Relaxed surfaces of Mg2Mo3O8 (P63mc)

Miller indices refer to the conventional cell with roughly a = 5.8 Å, c = 9.9 Å. A slab's termination, or an adsorbate's site, needn't be the most stable one. Unless it was free, the lattice is the bulk crystal's, which may come from another functional.

A (0001) slab (8 Mg, 12 Mo and 32 O atoms), relaxed in r2SCAN+U with the first 26 atoms held:
52
Lattice="5.7641 0 0 -2.8821 4.9919 0 0 0 33.7539" pbc="T T F"
Mg 2.882 1.664 12.245
O 1.45 0.837 13.453
O 4.314 0.837 13.453
O 2.882 3.317 13.453
O 0 3.328 13.559
Mo 0 1.454 14.607
Mo -1.623 4.265 14.607
Mo 1.623 4.265 14.607
O -1.331 2.559 15.76
O 1.331 2.559 15.76
O 0 4.865 15.76
O 0 0 16.026
Mg 2.882 1.664 16.553
Mg 0 3.328 17.2
O 0 1.675 18.408
O -1.432 4.155 18.408
O 1.432 4.155 18.408
O 2.882 1.664 18.515
Mo 1.259 0.727 19.562
Mo 4.505 0.727 19.562
Mo 2.882 3.538 19.562
O 2.882 0.127 20.715
O 1.551 2.433 20.715
O 4.214 2.433 20.715
O 0 0 20.981
Mg 0 3.328 21.509
Mg 0 3.328 7.763
O 0 1.584 8.374
O -1.511 4.2 8.374
O 1.511 4.2 8.374
O 2.882 1.664 8.664
Mo 1.27 0.733 9.635
Mo 4.495 0.733 9.635
Mo 2.882 3.526 9.635
O 2.882 0.098 10.768
O 1.526 2.447 10.768
O 4.238 2.447 10.768
O 0 0 11.052
Mg 0 3.328 11.631
Mg 2.882 1.664 22.194
O 1.431 0.826 23.352
O 4.334 0.826 23.352
O 2.882 3.34 23.352
O 0 3.328 23.461
Mo 0 1.471 24.534
Mo -1.608 4.256 24.534
Mo 1.608 4.256 24.534
O -1.351 2.548 25.576
O 1.351 2.548 25.576
O 0 4.887 25.576
O 0 0 25.971
Mg 2.882 1.664 26.185

A (11-20) slab (16 Mg, 24 Mo and 64 O atoms), relaxed in r2SCAN+U:
104
Lattice="9.9104 0 0 0 9.9838 0 0 0 26.1268" pbc="T T F"
O 6.484 0.601 7.16
O 1.529 9.383 7.16
O 9.241 1.798 7.664
O 4.286 8.186 7.664
Mo 0.601 0.394 8.371
Mo 5.556 9.589 8.371
O 1.664 2.005 8.628
O 6.62 7.979 8.628
O 3.785 0.315 8.749
Mo 7.522 1.316 8.723
Mg 0.133 3.297 8.723
Mg 5.088 6.686 8.723
Mo 2.567 8.667 8.723
O 8.74 9.669 8.749
O 6.613 3.049 8.796
O 1.657 6.935 8.796
O 8.808 4.802 8.909
O 3.853 5.182 8.909
Mg 4.959 3.767 9.601
Mg 0.004 6.217 9.601
Mo 2.42 0.898 10.032
Mo 7.375 9.086 10.032
O 6.036 0.664 10.109
O 8.709 2.409 10.131
O 1.357 4.365 10.059
O 6.313 5.619 10.059
O 3.754 7.574 10.131
O 1.081 9.32 10.109
Mo 7.642 4.156 10.268
Mo 2.687 5.827 10.268
O 3.667 2.555 10.38
O 8.622 7.428 10.38
O 6.272 3.242 11.496
O 1.317 6.742 11.496
O 3.537 0.191 11.64
O 1.378 1.747 11.613
Mo 2.451 3.643 11.569
Mo 7.406 6.34 11.569
O 6.334 8.237 11.613
O 8.492 9.793 11.64
Mg 5.049 1.618 11.675
Mg 9.341 1.552 11.728
O 3.937 5.027 11.661
O 8.892 4.957 11.661
Mg 0.094 8.366 11.675
Mg 4.385 8.432 11.728
Mo 7.399 4.167 12.833
Mo 2.444 5.817 12.833
O 3.568 2.49 12.952
O 1.284 4.253 13.022
O 6.239 5.731 13.022
O 8.523 7.493 12.952
O 6.239 0.739 13.104
O 1.284 9.245 13.104
O 8.523 2.501 13.175
O 3.568 7.482 13.175
Mo 2.444 0.825 13.294
Mo 7.399 9.159 13.294
Mg 4.385 3.44 14.399
Mg 9.341 6.544 14.399
O 3.937 0.035 14.466
O 6.334 3.245 14.513
Mg 0.094 3.374 14.451
O 8.492 4.801 14.487
O 3.537 5.183 14.487
Mg 5.049 6.61 14.451
O 1.378 6.739 14.513
O 8.892 9.949 14.466
Mo 7.406 1.349 14.558
O 1.317 1.75 14.63
O 6.272 8.234 14.63
Mo 2.451 8.635 14.558
O 8.622 2.436 15.747
O 3.667 7.547 15.747
Mo 2.687 0.835 15.859
Mo 7.642 9.148 15.859
O 3.754 2.582 15.995
O 1.081 4.328 16.018
O 6.036 5.656 16.018
O 8.709 7.401 15.995
O 6.313 0.627 16.067
Mo 7.375 4.094 16.095
Mo 2.42 5.89 16.095
O 1.357 9.357 16.067
Mg 0.004 1.225 16.526
Mg 4.959 8.759 16.526
O 3.853 0.19 17.218
O 8.808 9.794 17.218
O 1.657 1.943 17.331
O 6.613 8.041 17.331
Mg 5.088 1.694 17.403
Mo 2.567 3.675 17.404
O 8.74 4.677 17.378
O 3.785 5.306 17.378
Mo 7.522 6.308 17.404
Mg 0.133 8.289 17.403
O 6.62 2.987 17.499
O 1.664 6.997 17.499
Mo 5.556 4.598 17.756
Mo 0.601 5.386 17.756
O 4.286 3.194 18.463
O 9.241 6.79 18.463
O 1.529 4.391 18.966
O 6.484 5.593 18.966

A (10-13) slab (20 Mg, 30 Mo and 80 O atoms), relaxed in r2SCAN+U with the first 53 atoms held:
130
Lattice="5.7641 0 0 2.8821 17.9579 0 0 0 30.0471" pbc="T T F"
Mo 2.882 3.887 12.507
Mo 2.882 12.522 12.734
O 5.764 10.332 12.8
O 5.764 14.477 12.823
O 1.551 5.445 12.858
O 4.214 5.445 12.858
O 2.882 10.382 12.894
O 2.882 14.518 13.115
Mg 5.764 16.554 13.176
O 2.882 0.641 13.271
O 5.764 0.709 13.354
Mg 2.882 6.881 13.635
Mo 1.623 2.068 13.71
Mo 4.141 2.068 13.71
Mg 5.764 5.136 14.014
O 1.45 8.237 14.186
O 4.314 8.237 14.186
O 5.764 3.205 14.34
Mo 4.505 10.178 14.285
Mo 7.023 10.178 14.285
O 4.214 12.237 14.305
O 7.315 12.237 14.305
O 2.882 3.458 14.492
Mg 5.764 13.421 14.473
O 4.332 16.531 14.639
O 7.196 16.531 14.639
Mo 2.882 17.682 15.261
Mo 5.764 8.36 15.489
O 1.331 1.282 15.613
O 4.433 1.282 15.613
O 2.882 6.169 15.555
O 5.764 6.219 15.649
O 2.882 10.314 15.578
O 5.764 10.355 15.87
Mg 2.882 12.391 15.931
O 2.882 14.436 16.026
O 5.764 14.504 16.109
Mg 5.764 2.718 16.39
Mo 4.141 15.863 16.465
Mo 7.387 15.863 16.465
Mg 2.882 0.973 16.769
O 1.432 4.074 16.941
O 4.332 4.074 16.941
Mo 1.623 6.015 17.04
Mo 4.141 6.015 17.04
O 1.331 8.074 17.06
O 4.433 8.074 17.06
O 5.764 17 17.095
Mg 2.882 9.259 17.228
O 2.882 17.253 17.247
O 4.314 12.368 17.394
O 7.214 12.368 17.394
Mo 5.764 13.519 18.016
O 2.882 0.816 7.365
Mg 2.882 15.54 8.549
O 4.365 16.671 8.575
O 7.163 16.671 8.575
Mo 1.681 0.739 8.845
Mo 4.084 0.739 8.845
O 1.401 2.603 8.893
O 4.363 2.603 8.893
Mg 2.882 3.798 9.065
O 1.408 7.007 9.198
O 4.356 7.007 9.198
Mo 5.764 8.228 9.904
O 2.882 14.392 10.017
Mo 5.764 16.68 9.959
O 5.764 0.676 10.059
O 4.493 9.661 10.149
O 7.035 9.661 10.149
O 5.764 14.592 10.186
O 2.882 0.724 10.444
Mg 5.764 2.853 10.378
O 5.764 4.857 10.474
O 2.882 4.902 10.606
Mo 1.261 6.292 10.937
Mo 4.503 6.292 10.937
Mg 5.764 10.995 10.905
Mg 2.882 9.329 11.133
O 4.34 12.397 11.421
O 7.188 12.397 11.421
Mo 4.161 14.328 11.522
Mo 7.367 14.328 11.522
O 4.417 16.401 11.519
O 7.111 16.401 11.519
O 2.882 7.405 11.632
Mg 2.882 17.606 11.714
O 5.764 7.672 11.793
O 1.427 2.732 11.887
O 4.337 2.732 11.887
Mo 2.882 4.196 18.222
O 5.764 6.166 18.315
O 5.764 2.042 18.353
O 2.882 2.075 18.402
O 4.427 15.083 18.409
O 7.102 15.083 18.409
O 2.882 6.181 18.635
Mg 5.764 8.253 18.615
O 5.764 10.285 18.792
O 2.882 10.325 18.888
Mg 5.764 16.507 19.007
Mo 4.487 11.72 19.233
Mo 7.041 11.72 19.233
Mg 2.882 14.75 19.65
O 4.387 17.808 19.672
O 7.141 17.808 19.672
Mo 1.282 1.855 19.828
Mo 4.482 1.855 19.828
O 1.528 3.961 19.846
O 4.236 3.961 19.846
O 2.882 12.8 19.789
Mg 5.764 5.13 19.937
O 5.764 13.119 20.02
O 1.45 8.107 20.102
O 4.314 8.107 20.102
Mo 2.882 9.412 20.801
Mo 2.882 17.839 20.791
O 2.882 2.065 21.076
O 4.261 10.765 21.103
O 7.267 10.765 21.103
Mg 2.882 4.076 21.248
O 2.882 16.026 21.166
O 5.764 1.785 21.476
O 5.764 6.23 21.551
Mo 1.576 7.508 21.847
Mo 4.188 7.508 21.847
O 2.882 5.997 21.916
Mg 5.764 10.352 22.145
O 5.764 8.488 22.695
O 2.882 8.78 22.798

A (10-12) slab (16 Mg, 24 Mo and 64 O atoms), relaxed in r2SCAN+U with the first 40 atoms held:
104
Lattice="5.7641 0 0 0 14.0674 0 0 0 28.7302" pbc="T T F"
O 1.551 7.814 11.821
O 4.214 7.814 11.821
O 1.551 0.69 11.91
O 4.214 0.69 11.91
Mg 2.882 9.374 12.302
Mo 1.259 12.735 12.293
Mo 4.505 12.735 12.293
O 1.45 10.812 12.576
O 4.314 10.812 12.576
Mg 0 7.738 13.015
O 2.882 3.184 13.166
O 0 3.267 13.234
Mo 1.623 4.67 13.318
Mo 4.141 4.67 13.318
Mg 2.882 1.16 13.474
O 2.882 13.121 13.535
O 0 5.908 13.713
O 2.882 6.185 13.813
Mo 0 11.187 13.83
O 0 13.219 13.813
O 2.882 9.052 14.324
O 0 9.119 14.407
O 1.45 1.424 14.913
O 4.314 1.424 14.913
Mo 0 2.675 15.298
O 1.331 4.271 15.338
O 4.433 4.271 15.338
O 1.331 11.215 15.427
O 4.433 11.215 15.427
Mg 2.882 12.41 15.359
Mg 0 5.832 15.818
Mo 1.623 9.192 15.81
Mo 4.141 9.192 15.81
O 1.432 7.269 16.093
O 4.332 7.269 16.093
Mg 2.882 4.195 16.532
O 0 13.709 16.683
Mo 1.259 1.127 16.834
Mo 4.505 1.127 16.834
O 2.882 13.791 16.751
O 2.882 2.139 7.351
O 1.412 8.697 7.953
O 4.352 8.697 7.953
Mg 2.882 5.391 8.45
Mo 0 10.041 8.409
O 1.266 11.456 8.368
O 4.498 11.456 8.368
O 1.397 4.215 8.488
O 4.367 4.215 8.488
Mo 1.676 2.36 8.814
Mo 4.089 2.36 8.814
Mg 0 12.976 8.839
O 1.424 0.356 9.013
O 4.34 0.356 9.013
Mg 2.882 11.294 9.393
O 0 6.767 9.582
O 2.882 6.849 9.699
Mo 1.258 8.261 9.772
Mo 4.506 8.261 9.772
Mg 0 4.741 9.872
O 0 2.612 10.023
O 2.882 9.492 10.239
Mo 2.882 0.645 10.273
O 0 9.798 10.345
O 2.882 2.694 10.373
O 0 12.616 10.823
O 2.882 12.647 10.887
O 1.428 4.983 11.404
O 4.336 4.983 11.404
Mg 0 1.879 11.811
Mo 2.882 6.242 11.786
Mg 0 11.676 16.914
O 0 9.59 17.034
O 2.882 2.355 17.232
O 0 2.646 17.329
Mo 2.882 7.643 17.328
O 2.882 9.671 17.341
O 0 5.556 17.881
O 2.882 5.594 17.92
O 1.444 11.895 18.379
O 4.321 11.895 18.379
Mg 0 8.901 18.833
Mo 2.882 13.239 18.836
O 1.537 0.715 18.937
O 4.227 0.715 18.937
O 1.53 7.738 18.963
O 4.235 7.738 18.963
Mg 2.882 2.279 19.218
Mo 1.283 5.668 19.365
Mo 4.481 5.668 19.365
O 1.509 3.67 19.612
O 4.255 3.67 19.612
Mg 0 0.654 20.249
O 0 10.3 20.188
Mo 1.546 11.647 20.224
Mo 4.218 11.647 20.224
Mg 2.882 8.161 20.314
O 2.882 6.133 20.54
O 2.882 10.196 20.608
Mo 0 3.931 20.708
O 0 12.774 20.855
O 2.882 13.069 20.889
O 0 5.935 20.99
O 0 2.211 21.422
